Relaxed structures from a DFT study of these cases:
- the reaction Mg* + PMe3(g) → Mg(PMe3)* at a top Mg atom (originally bonded to 5 Cl) on MgCl2(10-14)
- the reaction Mg(PMe3)* + 2 Cl* → Mg vacancy + MgCl2(PMe3)(g) at a top Mg atom (originally bonded to 5 Cl) on MgCl2(10-14)
- the reaction Mg* + 2 Cl* → Mg vacancy + MgCl2(g) at a top Mg atom (originally bonded to 5 Cl) on MgCl2(10-14)
- the reaction Mg* + 2 Cl* + PMe3(g) → Mg vacancy + MgCl2(PMe3)(g) at a top Mg atom (originally bonded to 5 Cl) on MgCl2(10-14)
- the etch reaction MgCl2(s) + PMe3(g) → MgCl2(PMe3)(g) of bulk MgCl2 (R-3m)
- a top Mg atom (originally bonded to 5 Cl) carrying 1 PMe3 on MgCl2(10-14)

They can include metastable forms and reference structures, such as a clean host or a free molecule. Learned potentials proposed many of the starting structures, and made any amorphous part.

A slab (C3Cl48H9Mg24P), relaxed in r2SCAN+rVV10 with the first 18 atoms held:
85
Lattice="13.0282 0 0 -5.1109 11.9838 0 0 0 27.5" pbc="T T F"
Cl 9.892 1.832 6.002
Cl 6.869 3.83 6.003
Cl 3.846 5.826 6.003
Cl 0.823 7.823 6.002
Cl -2.2 9.82 6
Cl 7.805 11.818 6
Cl 5.068 1.102 6.438
Cl 2.045 3.099 6.439
Cl -0.978 5.096 6.438
Cl 9.027 7.093 6.437
Cl 6.004 9.091 6.437
Cl 2.981 11.088 6.437
Mg 7.574 1.609 6.532
Mg 4.551 3.606 6.533
Mg 1.528 5.603 6.533
Mg -1.496 7.6 6.531
Mg 8.51 9.597 6.531
Mg 5.486 11.595 6.531
Mg 4.964 0.939 8.917
Mg 1.93 2.927 8.917
Mg -1.09 4.927 8.927
Mg 8.913 6.921 8.917
Mg 5.896 8.932 8.917
Mg 2.876 10.93 8.921
Cl 2.514 0.506 8.964
Cl 7.438 1.395 8.96
Cl -0.527 2.505 8.99
Cl 4.406 3.387 8.956
Cl 9.49 4.495 8.99
Cl 1.381 5.381 8.957
Cl 6.458 6.508 8.963
Cl -1.642 7.378 8.956
Cl 3.442 8.507 8.969
Cl 8.366 9.378 8.954
Cl 0.425 10.5 8.969
Cl 5.345 11.385 8.96
Cl 4.903 0.841 11.436
Cl 1.885 2.834 11.425
Cl 6.936 3.97 11.427
Cl 3.917 5.964 11.439
Cl 8.846 6.843 11.424
Cl 0.907 7.95 11.448
Cl 5.829 8.836 11.435
Cl -2.101 9.939 11.438
Cl 2.811 10.831 11.439
Cl 7.909 11.935 11.426
Mg 2.455 0.416 11.478
Mg -0.584 2.411 11.51
Mg 9.424 4.406 11.51
Cl -1.145 4.843 11.45
Mg 6.398 6.418 11.477
Mg 3.38 8.418 11.482
Mg 0.367 10.408 11.481
Cl 9.993 1.983 11.644
Mg 6.785 3.747 13.839
Mg 7.762 11.708 13.836
Mg 3.772 5.74 13.856
Mg 0.765 7.736 13.865
Mg -2.25 9.718 13.855
Cl 2.366 0.219 13.966
Cl -0.518 2.228 13.974
Cl 9.232 4.396 13.974
Cl 6.251 6.259 13.967
Cl 3.258 8.24 13.975
Cl 0.252 10.227 13.973
Mg 9.902 1.845 14.195
Cl 7.491 1.555 14.401
Cl 4.466 3.523 14.403
Cl 1.457 5.518 14.437
Cl -1.547 7.503 14.437
Cl 8.465 9.488 14.402
Cl 5.469 11.498 14.401
H -0.688 3.885 16.437
H 10.884 4.874 16.42
P 10.352 2.532 16.683
C -1.66 4.029 16.909
H 12.207 1.099 17.249
H 8.337 3.741 17.22
H 10.669 0.353 17.688
C 11.228 1.289 17.691
H 8.195 2.039 17.663
C 8.864 2.899 17.672
H -1.521 4.252 17.968
H 11.364 1.633 18.719
H 9.122 3.155 18.701

A molecule (C3Cl2H9MgP), relaxed in r2SCAN+rVV10:
16
C3Cl2H9MgP
Mg -2.654 0.267 -0.152
Cl -3.088 -0.257 1.964
Cl -3.464 0.877 -2.115
P -0.082 0.026 -0.094
C 0.658 1.149 1.134
C 0.419 -1.619 0.506
C 0.924 0.28 -1.589
H 0.151 1.008 2.089
H 1.724 0.949 1.254
H 0.522 2.184 0.822
H 0.128 -2.382 -0.215
H -0.096 -1.82 1.446
H 1.498 -1.667 0.662
H 1.987 0.142 -1.38
H 0.614 -0.425 -2.361
H 0.759 1.287 -1.972
